Relaxed structures: P42/mnm TaO2(110) on Im-3m W(110)

4 cells of TaO2(110) on 11 of W(110), with [1-10] along [3-3-1]; the film is strained by +0.2% and −3.0% in the plane and +0.6% along its normal. The learned potential PET-MAD placed the film on the substrate, for up to three pairs of terminations. DFT then relaxed up to 6 Å on each side of the interface, with the rest of the substrate held and the rest of the film rigid, and the same atoms of each slab alone.

The strained slab of P42/mnm TaO2(110) alone (64 O and 32 Ta atoms), relaxed in r2SCAN+rVV10:
96
Lattice="-6.3832 2.5792 0 -4.5594 -10.3168 0 0 0 26.88" pbc="T T F"
O -4.725 -7.758 6.712
O -3.667 -5.124 6.71
O -2.444 -2.599 6.71
O -1.389 0.034 6.709
O -6.072 -5.717 7.817
O -8.705 -4.573 7.828
O -3.792 -0.559 7.819
O -6.425 0.585 7.829
O -7.267 -8.279 7.935
O -9.802 -7.206 7.936
O -4.987 -3.12 7.935
O -7.522 -2.048 7.936
Ta -5.337 -9.021 7.993
Ta -4.199 -6.437 7.986
Ta -3.056 -3.86 7.992
Ta -1.919 -1.279 7.989
Ta -7.933 -6.38 8.278
Ta -5.653 -1.221 8.278
Ta -6.849 -3.931 8.363
Ta -4.569 1.228 8.363
O -4.771 -7.737 9.47
O -3.628 -5.145 9.469
O -2.491 -2.581 9.472
O -1.348 0.015 9.471
O -7.971 -6.504 10.111
O -5.691 -1.346 10.111
O -6.818 -3.837 10.191
O -4.538 1.321 10.191
O -5.586 -5.832 11.409
O -9.187 -4.458 11.392
O -3.306 -0.674 11.409
O -6.907 0.7 11.392
O -6.663 -8.461 11.585
O -10.395 -7.016 11.588
O -4.384 -3.303 11.584
O -8.115 -1.858 11.588
Ta -8.505 -7.685 11.723
Ta -4.735 -7.66 11.66
Ta -7.426 -5.238 11.724
Ta -3.659 -5.229 11.659
Ta -6.225 -2.526 11.723
Ta -2.456 -2.502 11.661
Ta -5.146 -0.08 11.724
Ta -1.379 -0.071 11.66
O -7.965 -6.457 13.21
O -6.825 -3.878 13.21
O -5.685 -1.299 13.21
O -4.545 1.28 13.21
O -4.772 -7.746 13.694
O -3.632 -5.167 13.694
O -2.492 -2.588 13.694
O -1.352 -0.009 13.694
Ta -5.348 -9.035 15.153
Ta -7.968 -6.454 15.237
Ta -4.208 -6.456 15.153
Ta -6.829 -3.875 15.237
Ta -3.068 -3.877 15.153
Ta -5.689 -1.296 15.237
Ta -1.928 -1.298 15.153
Ta -4.549 1.283 15.237
O -7.182 -8.335 15.317
O -9.895 -7.153 15.332
O -6.042 -5.755 15.317
O -8.755 -4.574 15.332
O -4.902 -3.176 15.317
O -7.615 -1.995 15.332
O -3.763 -0.597 15.317
O -6.475 0.584 15.332
O -4.783 -7.74 16.708
O -3.643 -5.161 16.708
O -2.503 -2.582 16.708
O -1.363 -0.003 16.708
O -7.948 -6.464 17.393
O -6.809 -3.885 17.393
O -5.669 -1.306 17.393
O -4.529 1.273 17.393
Ta -4.768 -7.757 18.552
Ta -3.628 -5.178 18.552
Ta -2.488 -2.599 18.552
Ta -1.349 -0.02 18.552
Ta -8.518 -7.756 18.896
Ta -7.378 -5.176 18.896
Ta -6.239 -2.597 18.896
Ta -5.099 -0.018 18.896
O -10.439 -7.007 19.021
O -9.299 -4.428 19.021
O -8.159 -1.849 19.021
O -7.019 0.73 19.021
O -6.605 -8.507 19.057
O -5.465 -5.928 19.057
O -4.325 -3.349 19.057
O -3.185 -0.769 19.057
O -7.964 -6.459 20.168
O -6.824 -3.88 20.168
O -5.684 -1.3 20.168
O -4.544 1.279 20.168
